Relaxed surfaces of LaGa2 (P6/mmm)

Miller indices refer to the conventional cell with roughly a = 4.3 Å, c = 4.4 Å. A slab's termination, or an adsorbate's site, needn't be the most stable one. Unless it was free, the lattice is the bulk crystal's, which may come from another functional.

A (10-11) slab (10 Ga and 5 La atoms), relaxed in r2SCAN+rVV10:
15
Lattice="4.2826 0 0 2.1413 5.8018 0 0 0 27.999" pbc="T T F"
Ga 2.141 1.244 8.014
La 4.283 3.491 8.281
Ga 4.283 0.233 8.802
Ga 2.141 4.28 10.607
La 2.141 1.017 11.196
Ga 4.283 3.586 11.641
Ga 4.283 1.972 13.512
La 2.141 4.491 13.999
Ga 2.141 1.208 14.487
Ga 4.283 5.396 16.358
La 4.283 2.163 16.803
Ga 2.141 4.702 17.392
Ga 2.141 2.947 19.197
La 4.283 5.491 19.718
Ga 4.283 1.936 19.985

A (21-33) slab (22 Ga and 11 La atoms), relaxed in r2SCAN+rVV10:
33
Lattice="6.1843 0 0 -1.4828 11.2331 0 0 0 26.1808" pbc="T T F"
Ga 0.462 9.056 8.043
La 3.327 7.805 8.06
Ga 0.45 6.622 8.37
La 3.256 0.442 8.991
Ga 0.376 1.657 9.062
Ga -1.282 10.443 9.2
Ga 4.903 5.549 9.857
La 1.722 4.305 9.967
Ga 4.89 3.086 10.227
Ga 3.3 9.421 10.824
Ga 3.337 6.939 11.198
La 0.206 8.214 11.17
Ga 3.311 2.088 11.857
La 0.221 0.833 12.159
Ga 1.868 10.866 12.23
Ga 1.829 5.939 12.884
La 4.955 4.736 13.09
Ga 1.896 3.532 13.297
La 3.504 8.638 14.021
Ga 0.375 9.839 13.95
Ga 0.414 7.383 14.323
La 3.519 1.257 15.01
Ga 0.388 2.532 14.982
Ga 0.425 0.051 15.357
Ga 5.019 6.385 15.953
La 2.003 5.166 16.214
Ga 5.007 3.922 16.324
Ga 3.524 10.262 16.98
Ga 3.349 7.815 17.119
La 0.468 9.029 17.19
Ga 3.275 2.849 17.811
Ga 3.263 0.415 18.137
La 0.398 1.666 18.12

A (11-22) slab (40 Ga and 20 La atoms), relaxed in r2SCAN+rVV10:
60
Lattice="6.1843 0 0 0 14.8352 0 0 0 31.0879" pbc="T T F"
La 3.358 0 7.914
Ga 0.492 1.238 8.055
Ga 0.492 13.597 8.055
La 1.776 3.725 9.333
La 1.776 11.11 9.333
Ga 4.922 2.469 9.383
Ga 4.922 12.366 9.383
Ga 5.091 4.925 9.548
Ga 5.091 9.91 9.548
La 0.244 7.418 10.843
Ga 3.311 1.255 10.876
Ga 3.423 6.168 10.939
Ga 3.423 8.668 10.939
Ga 3.311 13.58 10.876
La 0.211 0 11.016
Ga 1.859 2.485 12.45
Ga 1.854 4.956 12.441
Ga 1.854 9.879 12.441
Ga 1.859 12.35 12.45
La 4.931 3.684 12.502
La 4.931 11.151 12.502
La 3.481 0 13.97
Ga 0.384 1.24 14.009
Ga 0.359 6.19 13.98
La 3.459 7.418 13.962
Ga 0.359 8.646 13.98
Ga 0.384 13.596 14.009
Ga 5.081 2.481 15.544
La 1.989 3.732 15.544
Ga 5.081 4.962 15.544
Ga 5.081 9.873 15.544
La 1.989 11.103 15.544
Ga 5.081 12.354 15.544
La 0.497 0 17.118
Ga 3.594 1.24 17.079
Ga 3.619 6.19 17.108
La 0.519 7.418 17.126
Ga 3.619 8.646 17.108
Ga 3.594 13.596 17.079
Ga 2.119 2.485 18.638
La 5.231 3.684 18.586
Ga 2.125 4.956 18.647
Ga 2.125 9.879 18.647
La 5.231 11.151 18.586
Ga 2.119 12.35 18.638
La 3.768 0 20.072
Ga 0.555 6.168 20.148
Ga 0.555 8.668 20.148
Ga 0.667 1.255 20.212
La 3.734 7.418 20.244
Ga 0.667 13.58 20.212
Ga 5.072 4.925 21.54
Ga 5.072 9.91 21.54
Ga 5.24 2.469 21.705
Ga 5.24 12.366 21.705
La 2.202 3.725 21.755
La 2.202 11.11 21.755
Ga 3.486 1.238 23.033
Ga 3.486 13.597 23.033
La 0.62 0 23.173

A (20-23) slab (40 Ga and 20 La atoms), relaxed in r2SCAN+rVV10:
60
Lattice="4.2826 0 0 0 28.5251 0 0 0 27.2418" pbc="T T F"
La 0 0.317 8.111
Ga 2.141 18.111 8.309
Ga 0 3.67 8.373
Ga 2.141 2.462 8.812
La 0 20.146 8.946
La 2.141 5.784 9.007
Ga 0 17.002 9.005
Ga 2.141 9.239 9.416
Ga 0 23.585 9.415
Ga 0 8.111 10.014
La 0 11.353 10.022
Ga 2.141 22.445 10.042
La 2.141 25.647 10.162
Ga 2.141 0.378 10.313
Ga 0 14.785 10.341
Ga 2.141 13.719 10.995
Ga 0 28.029 11.221
La 2.141 16.988 11.307
Ga 0 6.042 11.425
Ga 2.141 20.319 11.371
La 0 2.758 11.46
Ga 2.141 5.156 12.324
Ga 0 19.448 12.298
La 2.141 8.409 12.517
Ga 2.141 11.718 12.476
La 0 22.689 12.539
Ga 0 25.962 12.562
Ga 0 10.891 13.416
La 0 14.134 13.537
Ga 2.141 25.194 13.544
Ga 0 17.39 13.698
La 2.141 28.45 13.705
Ga 2.141 3.168 13.825
La 0 5.65 14.725
Ga 2.141 16.622 14.68
La 2.141 19.894 14.703
Ga 0 2.341 14.766
Ga 0 8.903 14.918
Ga 2.141 23.136 14.944
Ga 2.141 8.016 15.816
La 2.141 11.301 15.782
Ga 0 22.264 15.871
La 0 25.596 15.935
Ga 2.141 14.554 16.021
Ga 0 0.339 16.247
Ga 0 13.681 16.929
Ga 2.141 27.799 16.901
La 0 16.937 17.08
La 2.141 2.706 17.22
Ga 2.141 5.947 17.228
Ga 0 20.139 17.2
Ga 0 4.819 17.826
Ga 2.141 18.998 17.826
La 0 8.275 18.235
Ga 2.141 25.582 18.237
La 2.141 22.438 18.296
Ga 0 11.597 18.43
Ga 2.141 10.388 18.869
Ga 0 24.473 18.933
La 2.141 13.742 19.13

A (11-22) slab (20 Ga and 10 La atoms), relaxed in r2SCAN+rVV10:
30
Lattice="6.1843 0 0 0 7.4176 0 0 0 29.5431" pbc="T T F"
La 3.297 0 7.869
Ga 0.417 1.221 8.001
Ga 0.417 6.196 8.001
La 1.724 3.709 9.304
Ga 4.892 2.462 9.371
Ga 4.892 4.956 9.371
Ga 3.339 1.249 10.888
Ga 3.339 6.169 10.888
La 0.23 0 11.006
Ga 1.847 2.479 12.439
La 4.946 3.709 12.434
Ga 1.847 4.938 12.439
La 3.471 0 13.971
Ga 0.392 1.24 14.017
Ga 0.392 6.177 14.017
Ga 5.069 2.469 15.526
Ga 5.069 4.949 15.526
La 1.99 3.709 15.572
La 0.515 0 17.109
Ga 3.614 1.23 17.104
Ga 3.614 6.188 17.104
La 5.231 3.709 18.537
Ga 2.122 2.46 18.655
Ga 2.122 4.958 18.655
La 3.737 0 20.239
Ga 0.569 1.247 20.173
Ga 0.569 6.171 20.173
Ga 5.044 2.488 21.542
Ga 5.044 4.93 21.542
La 2.164 3.709 21.674

A (21-30) slab (40 Ga and 20 La atoms), relaxed in r2SCAN+rVV10:
60
Lattice="8.9232 0 0 0 11.3306 0 0 0 29.658" pbc="T T F"
La 0 11.214 7.98
Ga 1.77 8.655 8.492
Ga 7.153 8.655 8.492
Ga 2.655 6.309 8.636
Ga 6.268 6.309 8.636
La 4.462 3.889 9.229
La 0 4.205 9.218
Ga 1.847 1.696 9.566
Ga 7.076 1.696 9.566
Ga 2.166 10.582 10.13
Ga 6.757 10.582 10.13
La 4.462 8.202 10.587
La 0 8.014 10.898
Ga 2.205 5.664 11.062
Ga 6.718 5.664 11.062
Ga 2.301 3.194 11.526
Ga 6.622 3.194 11.526
La 4.462 0.797 12.014
La 0 0.805 12.107
Ga 2.232 9.72 12.486
Ga 6.691 9.72 12.486
Ga 2.359 7.276 12.969
Ga 6.564 7.276 12.969
La 4.462 4.829 13.393
La 0 4.859 13.37
Ga 2.181 2.428 13.9
Ga 6.742 2.428 13.9
Ga 2.311 0.013 14.368
Ga 6.613 0.013 14.368
La 0 8.901 14.791
La 4.462 8.904 14.867
Ga 2.151 6.462 15.29
Ga 6.772 6.462 15.29
Ga 2.28 4.046 15.758
Ga 6.643 4.046 15.758
La 0 1.646 16.265
La 4.462 1.615 16.288
Ga 2.103 10.529 16.689
Ga 6.821 10.529 16.689
Ga 2.229 8.085 17.172
Ga 6.694 8.085 17.172
La 0 5.677 17.644
La 4.462 5.669 17.551
Ga 2.161 3.281 18.132
Ga 6.763 3.281 18.132
Ga 2.256 0.811 18.596
Ga 6.667 0.811 18.596
La 4.462 9.791 18.76
La 0 9.604 19.071
Ga 2.295 7.223 19.528
Ga 6.628 7.223 19.528
Ga 2.614 4.779 20.092
Ga 6.309 4.779 20.092
La 4.462 2.27 20.44
La 0 2.585 20.429
Ga 1.806 0.166 21.022
Ga 7.117 0.166 21.022
Ga 2.692 9.15 21.166
Ga 6.231 9.15 21.166
La 4.462 6.591 21.678

A (22-41) slab (40 Ga and 20 La atoms), relaxed in r2SCAN+rVV10:
60
Lattice="9.8976 0 0 4.3386 13.7543 0 0 0 26.0508" pbc="T T F"
Ga 2.027 2.149 8.039
Ga 7.274 13.584 8.052
La 2.08 5.145 8.372
La 9.417 11.484 8.374
Ga 4.481 3.167 8.649
Ga 5.397 0.83 8.666
Ga 3.377 8.045 8.835
Ga 12.388 10.342 8.831
La 13.386 13.357 9.341
La 6.176 6.546 9.44
Ga 10.143 2.836 9.813
Ga 9.234 5.153 9.838
Ga 7.474 9.606 9.918
Ga 6.487 11.892 9.861
La 10.222 8.121 10.453
La 3.036 1.25 10.865
Ga 4.262 4.393 10.879
Ga 3.227 6.658 10.934
Ga 11.258 11.195 10.92
Ga 10.48 13.566 10.87
La 7.064 2.873 11.302
La 4.384 9.755 11.476
Ga 9.929 1.406 11.89
Ga 5.348 12.809 11.932
Ga 8.186 5.944 11.959
Ga 7.295 8.271 12.008
La 11.133 4.497 12.539
La 8.377 11.391 12.568
Ga 5.168 0.733 13.026
Ga 4.252 3.081 13.038
Ga 12.154 7.55 13.013
Ga 11.238 9.898 13.024
La 5.273 6.134 13.512
La 12.367 12.994 13.483
Ga 9.111 2.36 14.043
Ga 8.219 4.686 14.092
Ga 5.499 11.576 14.119
Ga 6.477 9.225 14.161
La 2.124 0.876 14.575
La 9.341 7.758 14.749
Ga 3.281 3.973 15.117
Ga 9.486 13.19 15.131
Ga 2.246 6.238 15.172
La 3.472 9.38 15.185
Ga 10.264 10.819 15.18
La 6.184 2.51 15.598
Ga 8.932 1.025 16.133
Ga 7.171 5.478 16.213
Ga 6.263 7.795 16.238
Ga 4.36 12.493 16.19
La 10.23 4.085 16.61
La 7.358 11.028 16.709
Ga 4.018 0.289 17.22
Ga 3.131 2.586 17.216
Ga 11.924 7.464 17.402
Ga 11.009 9.8 17.385
La 4.428 5.486 17.679
La 11.328 12.901 17.676
Ga 4.481 8.481 18.012
Ga 3.572 10.801 17.999

A (0001) slab (8 Ga and 4 La atoms), relaxed in r2SCAN+rVV10 with the first 6 atoms held:
12
Lattice="4.2826 0 0 -2.1413 3.7088 0 0 0 31.2555" pbc="T T F"
La 0 0 12.282
Ga 2.141 1.236 14.512
Ga 0 2.473 14.512
La 0 0 16.743
Ga 2.141 1.236 18.974
Ga 0 2.473 18.974
La 0 0 7.949
Ga 2.141 1.236 10.002
Ga 0 2.473 10.002
La 0 0 21.268
Ga 2.141 1.236 23.189
Ga 0 2.473 23.189

A (11-21) slab (32 Ga and 16 La atoms), relaxed in r2SCAN+rVV10 with the first 18 atoms held:
48
Lattice="6.1843 0 0 2.7125 11.8714 0 0 0 30.1185" pbc="T T F"
Ga 1.609 1.884 12.646
Ga 3.092 3.862 12.646
Ga 6.058 7.819 12.646
Ga 7.541 9.798 12.646
La 6.184 4.635 13.611
La 4.448 10.57 13.611
Ga 6.311 1.45 14.577
Ga 3.092 5.407 14.577
Ga 4.575 7.386 14.577
Ga 7.541 11.343 14.577
La 3.219 2.223 15.542
La 7.667 8.158 15.542
Ga 6.311 2.995 16.507
Ga 1.609 4.974 16.507
Ga 4.575 8.931 16.507
Ga 6.058 10.909 16.507
La 4.702 5.746 17.472
La 2.966 11.682 17.472
La 4.482 5.911 8.029
La 2.745 11.852 8.033
Ga 3.239 0.63 8.755
Ga 4.747 2.653 8.76
Ga 1.502 6.57 8.76
Ga 3.02 8.585 8.756
La 1.508 3.504 9.729
La 5.957 9.442 9.717
Ga 1.641 0.352 10.693
Ga 4.572 4.265 10.694
Ga 6.089 6.287 10.693
Ga 2.83 10.2 10.69
La 4.716 1.101 11.705
La 2.979 7.038 11.701
Ga 3.311 0.61 18.424
Ga 4.885 2.519 18.478
Ga 1.56 6.534 18.471
Ga 3.052 8.564 18.489
La 1.765 3.263 19.171
La 6.223 9.272 19.19
Ga 4.548 4.135 20.43
Ga 5.998 6.335 20.495
Ga 2.162 0.196 20.641
Ga 3.15 10.022 20.657
La 2.885 6.678 21.343
La 5.324 1.232 21.447
Ga 6.755 4.288 21.792
Ga 5.157 8.561 22.027
Ga 6.946 10.354 21.983
Ga 2.654 2.753 22.285
